Relaxed point defects in Zn3CdO4 (Pmn21)

Each is one defect in a periodic cell, named by the atoms that it adds and removes. Nearby atoms may have rearranged, and its site needn't be the most stable one. Unless it was free, the lattice is the bulk crystal's, which may come from another functional.

One O vacancy (Cd20O79Zn60, charge +2), relaxed in r2SCAN:
159
Lattice="-13.3123 0 0 -6.6561 -5.7578 10.6767 -6.6561 11.5155 5.3383" pbc="T T T"
Zn -15.403 2.136 2.525
Zn -11.212 2.136 2.521
Cd -13.313 -1.247 2.561
Zn -9.954 -1.036 2.648
Zn -3.359 -1.036 2.643
Cd -6.656 -0.971 2.67
Zn -8.262 1.933 2.678
Zn -5.05 1.93 2.676
Zn -9.956 4.798 2.687
Cd -6.656 4.824 2.667
Zn -3.357 4.794 2.686
Cd -13.311 4.853 2.657
O -3.376 0.89 3.147
O -16.65 6.694 3.124
O -9.983 6.698 3.124
O -9.932 0.889 3.15
O -6.656 1.106 3.389
O -15.082 3.777 3.388
O -11.539 3.776 3.386
O -8.444 3.759 3.374
O -4.869 3.757 3.373
O -13.315 6.913 3.37
O -6.659 6.9 3.364
Zn -5.008 -1.95 5.349
Zn -8.301 3.836 5.346
Zn -5.013 3.836 5.345
Zn -13.311 6.792 5.341
Zn -6.656 6.796 5.336
Zn -18.291 9.572 5.3
Zn -14.96 9.58 5.338
Zn -11.667 9.581 5.338
Zn -8.334 9.573 5.299
Zn -14.99 -1.955 5.366
Zn -11.636 -1.95 5.367
Zn -8.301 -1.946 5.351
Cd -16.681 0.927 5.38
Cd -9.946 0.929 5.385
Zn -6.656 1.017 5.362
Zn -14.972 3.853 5.366
Zn -11.657 3.851 5.364
Cd -16.651 6.72 5.356
Cd -9.971 6.72 5.356
O -13.315 -0.923 5.773
O -6.654 -0.915 5.781
Zn -13.317 0.97 5.809
O -13.314 4.848 5.772
O -6.657 4.866 5.776
O -19.969 10.61 5.775
O -13.314 10.607 5.787
O -16.644 -1.15 6.043
O -9.98 -1.149 6.046
O -14.884 2 6.034
O -11.747 1.998 6.033
O -16.648 4.628 6.023
O -9.981 4.626 6.023
O -14.858 7.756 6.048
O -11.765 7.756 6.049
O -16.646 10.382 6.027
O -9.98 10.383 6.023
O -8.189 2.012 6.058
O -5.123 2.012 6.058
O -18.434 7.776 6.07
O -8.19 7.777 6.07
Zn -18.31 -3.826 7.996
Zn -14.994 -3.838 8.002
Zn -11.637 -3.838 8.002
Zn -8.324 -3.826 7.998
Zn -16.655 -1.032 8.012
Zn -9.97 -1.03 8.017
Cd -6.656 -0.934 8.001
Zn -15.031 1.944 8.048
Zn -11.594 1.941 8.048
Zn -18.301 1.952 8.025
Zn -8.313 1.953 8.025
Zn -16.643 4.745 7.998
Zn -9.975 4.74 7.999
Cd -19.966 4.837 8.009
Cd -13.31 4.822 8.01
Zn -18.267 7.665 8.031
Zn -14.974 7.694 8.012
Zn -11.639 7.693 8.014
Zn -8.356 7.665 8.032
Cd -13.313 -1.034 8.084
O -16.654 0.901 8.449
O -9.964 0.904 8.449
O -16.626 6.672 8.454
O -9.992 6.666 8.455
O -13.313 1.108 8.616
O -13.315 -4.608 8.701
O -6.66 -4.622 8.715
O -18.197 -2.004 8.714
O -15.127 -2.016 8.735
O -11.499 -2.016 8.737
O -8.428 -2.004 8.715
O -19.964 1.138 8.705
O -18.186 3.781 8.711
O -15.095 3.769 8.7
O -11.526 3.767 8.699
O -8.432 3.78 8.713
O -19.967 6.928 8.705
O -13.308 6.9 8.693
O -21.778 9.539 8.736
O -18.16 9.54 8.737
O -15.098 9.518 8.727
O -11.526 9.518 8.726
Cd -16.613 -4.842 10.605
Cd -10.009 -4.839 10.608
Zn -13.311 1.005 10.624
Zn -19.967 -4.74 10.663
Zn -13.313 -4.742 10.667
Zn -18.324 -1.923 10.658
Zn -14.981 -1.945 10.702
Zn -11.649 -1.943 10.705
Zn -8.3 -1.921 10.658
Cd -16.652 0.924 10.684
Cd -9.971 0.924 10.683
Zn -19.969 1.027 10.67
Zn -21.618 3.814 10.677
Zn -18.318 3.814 10.676
Zn -14.966 3.81 10.67
Zn -11.66 3.809 10.669
Cd -16.634 6.685 10.683
Cd -9.988 6.683 10.684
Zn -19.966 6.766 10.678
Zn -13.313 6.77 10.661
O -19.968 -0.919 11.121
O -13.316 -0.925 11.103
O -19.968 4.84 11.116
O -13.313 4.834 11.093
O -18.414 -3.783 11.39
O -14.87 -3.783 11.394
O -11.756 -3.783 11.393
O -8.207 -3.782 11.392
O -16.66 -1.164 11.399
O -9.967 -1.165 11.398
O -21.513 1.984 11.391
O -18.424 1.984 11.389
O -14.85 1.967 11.354
O -11.774 1.966 11.354
O -16.638 4.599 11.352
O -9.988 4.597 11.352
O -21.512 7.741 11.381
O -18.422 7.744 11.38
O -14.852 7.741 11.38
O -11.772 7.738 11.378
Zn -14.975 1.935 13.324
Zn -11.656 1.936 13.323
Zn -23.298 4.717 13.313
Zn -16.64 4.716 13.313
Cd -19.97 4.821 13.341
Cd -13.314 4.825 13.312
Zn -21.647 1.952 13.355
Zn -18.3 1.956 13.352
O -23.311 6.657 13.745
O -16.633 6.656 13.747
O -15.086 3.764 14.029
O -11.541 3.766 14.03
O -21.754 3.779 14.055
O -18.186 3.781 14.056

One interstitial Zn atom (Cd20O80Zn61, charge +2), relaxed in r2SCAN:
161
Lattice="-13.3123 0 0 -6.6561 -5.7578 10.6767 -6.6561 11.5155 5.3383" pbc="T T T"
Zn -3.33 -1.046 2.613
Cd -13.29 -0.935 2.638
Cd -6.68 -0.935 2.633
Cd -13.345 4.72 2.64
Cd -6.622 4.719 2.642
Zn -3.326 4.726 2.65
Zn -9.984 -1.01 2.677
Zn -14.968 1.921 2.676
Zn -4.989 1.92 2.676
Zn -11.613 1.957 2.674
Zn -8.346 1.958 2.674
Zn -9.986 4.77 2.655
O -3.323 0.889 3.038
O -9.98 0.923 3.121
O -16.646 6.653 3.107
O -13.286 1.143 3.342
O -6.674 1.143 3.339
O -15.121 3.741 3.382
O -4.844 3.74 3.382
O -11.517 3.802 3.38
O -8.453 3.802 3.379
O -13.482 6.783 3.432
O -6.502 6.784 3.431
Zn -14.952 -1.941 5.289
Zn -8.31 -1.932 5.349
Zn -5.015 -1.937 5.284
Cd -16.636 0.927 5.28
Zn -13.295 1.01 5.31
Zn -6.666 1.011 5.306
Zn -14.972 3.815 5.335
Zn -11.656 3.81 5.345
Zn -8.303 3.81 5.343
Zn -4.986 3.813 5.335
Cd -16.639 6.7 5.332
Zn -11.662 9.576 5.32
Zn -8.309 9.574 5.324
Zn -11.65 -1.932 5.351
Cd -9.981 0.943 5.351
Zn -13.374 6.732 5.418
Cd -9.982 6.682 5.36
Zn -6.594 6.732 5.417
Zn -18.308 9.587 5.352
Zn -14.979 9.586 5.353
O -19.987 10.604 5.731
O -13.297 10.605 5.726
O -13.314 -0.918 5.768
O -6.652 -0.915 5.767
O -13.317 4.811 5.801
O -6.644 4.81 5.798
O -9.986 10.39 5.949
O -16.64 -1.159 5.953
O -9.981 -1.14 6.039
O -14.857 1.974 5.999
O -5.105 1.972 5.998
O -16.637 4.621 6.029
O -9.98 4.613 6.022
O -11.785 7.737 5.985
O -8.182 7.736 5.99
O -16.643 10.386 6.041
O -11.771 1.986 6.058
O -8.19 1.986 6.055
O -18.399 7.764 6.077
O -14.881 7.764 6.08
Zn -16.644 -1.073 7.904
Zn -18.294 1.945 7.944
Zn -14.977 1.944 7.944
Zn -18.291 -3.813 7.99
Zn -14.993 -3.816 7.995
Zn -11.678 -3.736 8.024
Zn -8.288 -3.74 8.024
Zn -9.98 -0.975 8.005
Cd -13.338 -0.892 7.991
Cd -6.632 -0.891 7.99
Zn -11.638 1.953 8.021
Zn -8.318 1.953 8.018
Zn -16.638 4.749 7.982
Zn -9.98 4.741 7.994
Cd -19.977 4.813 8.01
Cd -13.3 4.809 8.013
Zn -18.282 7.697 8.039
Zn -15.002 7.694 8.043
Zn -11.652 7.688 7.976
Zn -8.32 7.69 7.98
O -16.637 0.895 8.324
O -9.986 6.682 8.404
O -9.978 0.95 8.466
O -16.643 6.654 8.501
O -13.313 -4.603 8.693
O -6.653 -4.605 8.694
O -18.182 -1.98 8.699
O -15.102 -1.98 8.698
O -11.547 -1.916 8.712
O -8.419 -1.92 8.713
O -19.936 1.186 8.725
O -13.335 1.186 8.727
O -18.173 3.759 8.7
O -15.105 3.757 8.701
O -11.519 3.781 8.73
O -8.442 3.78 8.729
O -19.969 6.895 8.692
O -13.313 6.893 8.691
O -21.74 9.524 8.657
O -18.184 9.53 8.724
O -15.096 9.529 8.722
O -11.544 9.524 8.653
Cd -16.64 0.764 10.46
Zn -18.405 3.87 10.61
Zn -14.873 3.872 10.612
Cd -9.983 6.71 10.64
Cd -16.64 -4.814 10.673
Zn -19.965 -4.723 10.666
Zn -13.315 -4.719 10.666
Zn -18.321 -1.959 10.659
Zn -14.965 -1.959 10.659
Zn -11.668 -1.884 10.67
Zn -8.305 -1.889 10.672
Zn -19.937 1.044 10.681
Zn -13.347 1.046 10.682
Cd -9.986 0.983 10.686
Zn -21.639 3.838 10.687
Zn -11.638 3.839 10.688
Cd -16.64 6.697 10.709
Zn -19.973 6.804 10.664
Zn -13.306 6.806 10.664
Cd -9.985 -4.729 10.796
O -19.936 -0.877 11.108
O -13.35 -0.876 11.109
O -19.983 4.865 11.14
O -13.295 4.867 11.14
O -18.42 -3.767 11.387
O -14.862 -3.766 11.387
O -11.806 -3.709 11.388
O -8.163 -3.712 11.387
O -16.643 -1.167 11.379
O -9.985 -1.106 11.357
O -21.471 2.009 11.396
O -11.813 2.01 11.396
O -9.983 4.634 11.382
O -18.415 7.739 11.397
O -14.864 7.74 11.397
O -21.521 7.756 11.369
O -11.759 7.76 11.365
O -18.302 2.014 11.457
O -14.985 2.017 11.459
O -16.639 4.55 11.462
Zn -16.651 2.778 12.407
Zn -21.707 1.957 13.349
Zn -11.588 1.953 13.349
Zn -23.3 4.757 13.351
Cd -19.971 4.836 13.369
Cd -13.314 4.835 13.369
Zn -18.552 1.798 13.533
Zn -14.741 1.802 13.525
Zn -16.64 4.992 13.534
O -16.647 1.023 13.738
O -23.299 6.683 13.787
O -16.64 6.832 13.873
O -18.126 3.712 13.963
O -15.157 3.713 13.969
O -21.749 3.776 14.058
O -11.537 3.774 14.057

One Cd vacancy (Cd19O80Zn60, charge -2), relaxed in r2SCAN:
159
Lattice="-13.3123 0 0 -6.6561 -5.7578 10.6767 -6.6561 11.5155 5.3383" pbc="T T T"
Cd -13.312 -0.959 2.668
Zn -9.966 -1.023 2.683
Zn -3.345 -1.022 2.69
Cd -6.654 -0.929 2.686
Zn -14.942 1.992 2.68
Zn -11.674 1.99 2.68
Zn -8.332 1.961 2.698
Zn -4.972 1.958 2.7
Zn -10.061 4.728 2.683
Zn -3.255 4.729 2.681
Cd -6.658 4.831 2.669
O -9.977 0.905 3.09
O -3.326 0.906 3.093
O -16.654 6.673 3.109
O -9.97 6.673 3.109
O -13.309 1.096 3.361
O -6.653 1.147 3.393
O -15.152 3.719 3.416
O -11.476 3.719 3.416
O -8.428 3.797 3.369
O -4.887 3.797 3.37
O -6.659 6.912 3.376
O -13.312 6.982 3.408
Zn -11.654 -1.921 5.349
Cd -16.612 0.986 5.317
Zn -13.308 1.041 5.327
Cd -10.01 0.987 5.312
Zn -8.333 3.839 5.332
Zn -4.981 3.837 5.333
Zn -14.906 3.856 5.288
Zn -11.718 3.857 5.288
Cd -16.613 6.689 5.334
Zn -13.314 6.727 5.288
Cd -10.012 6.693 5.332
Zn -6.657 6.772 5.346
Zn -14.956 9.543 5.343
Zn -11.669 9.546 5.342
Zn -14.967 -1.921 5.351
Zn -8.292 -1.901 5.408
Zn -5.02 -1.901 5.41
Zn -6.657 1.022 5.377
Zn -18.306 9.571 5.353
Zn -8.323 9.576 5.357
O -13.311 -0.904 5.783
O -6.657 4.843 5.787
O -19.969 10.588 5.778
O -13.314 10.59 5.797
O -6.657 -0.891 5.908
O -13.313 4.856 5.901
O -16.628 -1.107 6.034
O -9.995 -1.105 6.03
O -8.215 2.008 6.045
O -5.097 2.006 6.047
O -16.625 4.62 6.047
O -10 4.623 6.046
O -16.63 10.352 6.046
O -14.84 2.01 6.066
O -11.779 2.011 6.067
O -18.414 7.735 6.051
O -14.847 7.734 6.085
O -11.779 7.735 6.083
O -8.211 7.738 6.051
O -9.998 10.354 6.051
Zn -18.281 -3.82 8.047
Zn -14.983 -3.832 8.029
Zn -11.654 -3.831 8.029
Zn -8.346 -3.823 8.044
Zn -16.626 -1.013 8.012
Zn -10 -1.015 8.007
Cd -13.314 -0.917 8.01
Zn -18.283 1.957 8.017
Zn -14.978 1.957 8.016
Zn -11.635 1.958 8.018
Zn -8.335 1.955 8.015
Cd -19.968 4.804 8.008
Zn -16.621 4.75 8.005
Zn -10.002 4.75 8.003
Zn -18.287 7.689 8.018
Zn -14.973 7.704 8.04
Zn -11.645 7.703 8.038
Zn -8.333 7.688 8.016
Cd -13.311 4.828 8.079
Cd -6.657 -0.925 8.215
O -16.629 0.924 8.462
O -9.988 0.922 8.462
O -16.632 6.68 8.475
O -9.988 6.68 8.474
O -13.317 -4.654 8.705
O -6.657 -4.619 8.706
O -18.124 -2.013 8.733
O -15.075 -1.995 8.719
O -11.552 -1.995 8.718
O -8.502 -2.015 8.727
O -19.965 1.233 8.702
O -13.308 1.156 8.717
O -18.17 3.795 8.727
O -8.453 3.793 8.725
O -19.966 6.897 8.705
O -21.758 9.515 8.722
O -18.177 9.517 8.721
O -15.101 3.771 8.756
O -11.521 3.773 8.756
O -13.309 6.915 8.753
O -15.081 9.531 8.768
O -11.542 9.53 8.771
Cd -16.633 -4.828 10.71
Zn -13.315 -4.752 10.681
Cd -9.995 -4.827 10.708
Zn -19.97 -4.74 10.682
Zn -18.337 -1.923 10.749
Zn -14.974 -1.936 10.69
Zn -11.66 -1.938 10.69
Zn -8.297 -1.926 10.742
Cd -16.648 0.936 10.692
Cd -9.973 0.935 10.692
Zn -19.966 1.011 10.722
Zn -13.311 1.025 10.683
Zn -21.624 3.827 10.688
Zn -18.311 3.826 10.69
Zn -14.972 3.824 10.715
Zn -11.653 3.823 10.714
Cd -16.639 6.714 10.696
Cd -9.987 6.714 10.695
Zn -19.969 6.782 10.681
Zn -13.311 6.798 10.717
O -19.973 -0.907 10.766
O -13.316 -0.909 11.115
O -19.968 4.854 11.131
O -13.312 4.853 11.14
O -18.419 -3.787 11.382
O -14.847 -3.768 11.398
O -11.781 -3.769 11.399
O -8.209 -3.788 11.381
O -16.631 -1.14 11.378
O -10.001 -1.142 11.376
O -21.52 2.007 11.39
O -18.414 2.007 11.391
O -14.856 1.991 11.399
O -11.766 1.99 11.4
O -16.641 4.633 11.386
O -9.983 4.632 11.386
O -21.51 7.76 11.398
O -18.428 7.76 11.396
O -14.865 7.76 11.412
O -11.76 7.761 11.415
Zn -21.6 1.864 13.364
Zn -18.334 1.864 13.366
Zn -14.993 1.939 13.366
Zn -11.634 1.932 13.367
Zn -23.291 4.728 13.358
Zn -16.649 4.732 13.357
Cd -19.97 4.756 13.365
Cd -13.313 4.82 13.367
O -23.286 6.657 13.81
O -16.658 6.661 13.808
O -21.771 3.745 14.063
O -18.167 3.747 14.063
O -15.093 3.773 14.067
O -11.535 3.769 14.064

One Zn vacancy (Cd20O80Zn59, charge -2), relaxed in r2SCAN:
159
Lattice="-13.3123 0 0 -6.6561 -5.7578 10.6767 -6.6561 11.5155 5.3383" pbc="T T T"
Cd -13.255 4.66 2.638
Zn -9.946 -1.121 2.672
Zn -3.305 -1.033 2.692
Cd -6.679 -0.924 2.722
Cd -13.245 -0.844 2.677
Zn -15.005 1.941 2.658
Zn -8.274 1.956 2.672
Zn -4.968 1.953 2.657
Zn -9.979 4.699 2.656
Zn -3.329 4.748 2.67
Cd -6.648 4.835 2.659
O -9.69 0.73 3.048
O -3.367 0.9 3.09
O -16.646 6.675 3.127
O -6.594 1.156 3.382
O -15.121 3.78 3.386
O -8.397 3.781 3.385
O -4.877 3.782 3.379
O -13.321 6.826 3.353
O -6.654 6.908 3.38
O -13.529 1.082 3.457
O -11.483 3.978 3.513
Cd -10.093 1.013 5.124
Zn -14.94 -1.923 5.333
Zn -11.657 -1.911 5.348
Cd -16.624 0.96 5.305
Zn -6.688 1.023 5.343
Zn -13.324 1.052 5.333
Zn -14.965 3.813 5.346
Zn -5.015 3.809 5.343
Cd -10.005 6.637 5.301
Zn -13.301 6.713 5.318
Zn -8.337 -1.913 5.352
Zn -4.999 -1.94 5.368
Zn -11.664 3.804 5.378
Zn -8.335 3.802 5.351
Cd -16.64 6.693 5.358
Zn -6.674 6.756 5.351
Zn -11.672 9.543 5.371
Zn -18.333 9.574 5.36
Zn -14.95 9.55 5.362
Zn -8.32 9.555 5.373
O -13.302 -0.911 5.82
O -6.662 -0.915 5.781
O -6.668 4.826 5.797
O -19.99 10.587 5.772
O -13.309 10.59 5.812
O -13.34 4.821 5.864
O -16.625 -1.125 6.01
O -9.996 -1.076 6.006
O -8.26 1.962 6.034
O -16.657 4.606 6.034
O -8.232 7.711 6.048
O -16.637 10.298 6.026
O -9.999 10.344 6.049
O -14.882 2.007 6.104
O -11.779 1.983 6.109
O -5.119 1.979 6.05
O -9.969 4.604 6.105
O -18.44 7.727 6.053
O -14.835 7.708 6.051
O -11.769 7.706 6.057
Zn -11.655 -3.816 8.007
Zn -8.353 -3.822 8.018
Zn -16.634 -1.007 7.982
Zn -9.997 -0.993 7.967
Cd -13.311 -0.921 8.023
Cd -6.675 -0.939 8.015
Zn -18.309 1.916 8.011
Zn -8.367 1.927 7.99
Zn -16.651 4.706 8
Cd -19.989 4.788 8.021
Zn -14.957 7.621 8.018
Zn -18.305 7.672 8.019
Zn -11.632 7.688 8.024
Zn -8.327 7.694 8.017
Zn -18.286 -3.824 8.136
Zn -15.016 -3.83 8.061
Zn -15 1.939 8.051
Zn -11.627 1.94 8.05
Zn -9.985 4.746 8.055
Cd -13.304 4.786 8.062
O -16.645 6.639 8.445
O -16.652 0.917 8.476
O -9.994 0.91 8.501
O -9.979 6.675 8.502
O -13.313 -4.627 8.7
O -6.699 -4.618 8.695
O -15.092 -1.974 8.709
O -11.527 -1.985 8.706
O -8.47 -1.983 8.7
O -18.187 -1.938 8.689
O -19.995 1.153 8.697
O -13.316 1.158 8.731
O -18.197 3.75 8.726
O -19.975 6.871 8.71
O -13.281 6.867 8.744
O -15.051 9.421 8.735
O -21.711 9.519 8.706
O -18.186 9.488 8.721
O -11.528 9.515 8.732
O -8.448 3.746 8.756
O -15.111 3.77 8.759
O -11.515 3.763 8.782
Cd -10.012 -4.855 10.677
Zn -13.315 -4.755 10.674
Zn -19.994 -4.725 10.703
Zn -18.313 -1.931 10.684
Zn -14.975 -1.925 10.672
Zn -11.657 -1.933 10.67
Zn -8.326 -1.935 10.669
Zn -19.984 1.029 10.675
Cd -16.644 0.96 10.703
Zn -13.306 1.035 10.693
Cd -9.979 0.951 10.711
Zn -21.634 3.833 10.72
Zn -18.321 3.822 10.692
Zn -14.964 3.843 10.717
Zn -11.646 3.842 10.745
Cd -16.645 6.702 10.671
Cd -9.995 6.727 10.728
Zn -19.98 6.791 10.686
Zn -13.304 6.806 10.72
Cd -16.696 -4.8 10.969
O -19.997 -0.895 11.09
O -13.306 -0.9 11.111
O -19.969 4.855 11.133
O -18.479 -3.734 11.208
O -13.312 4.86 11.152
O -11.772 -3.76 11.367
O -8.267 -3.762 11.364
O -14.814 -3.737 11.373
O -16.629 -1.116 11.361
O -9.997 -1.133 11.377
O -21.515 2.004 11.413
O -18.44 1.997 11.398
O -14.849 2.007 11.4
O -11.765 2 11.418
O -16.653 4.622 11.387
O -9.978 4.643 11.433
O -21.511 7.762 11.42
O -18.422 7.757 11.379
O -14.879 7.759 11.391
O -11.767 7.762 11.467
Zn -21.625 1.909 13.38
Zn -18.313 1.886 13.371
Zn -11.634 1.945 13.381
Zn -14.982 1.95 13.366
Zn -16.658 4.723 13.36
Zn -23.285 4.777 13.424
Cd -19.966 4.803 13.361
Cd -13.315 4.827 13.387
O -16.615 0.93 13.762
O -16.667 6.66 13.785
O -23.29 6.678 13.918
O -21.741 3.748 14.071
O -18.196 3.735 14.075
O -15.103 3.776 14.075
O -11.529 3.772 14.07
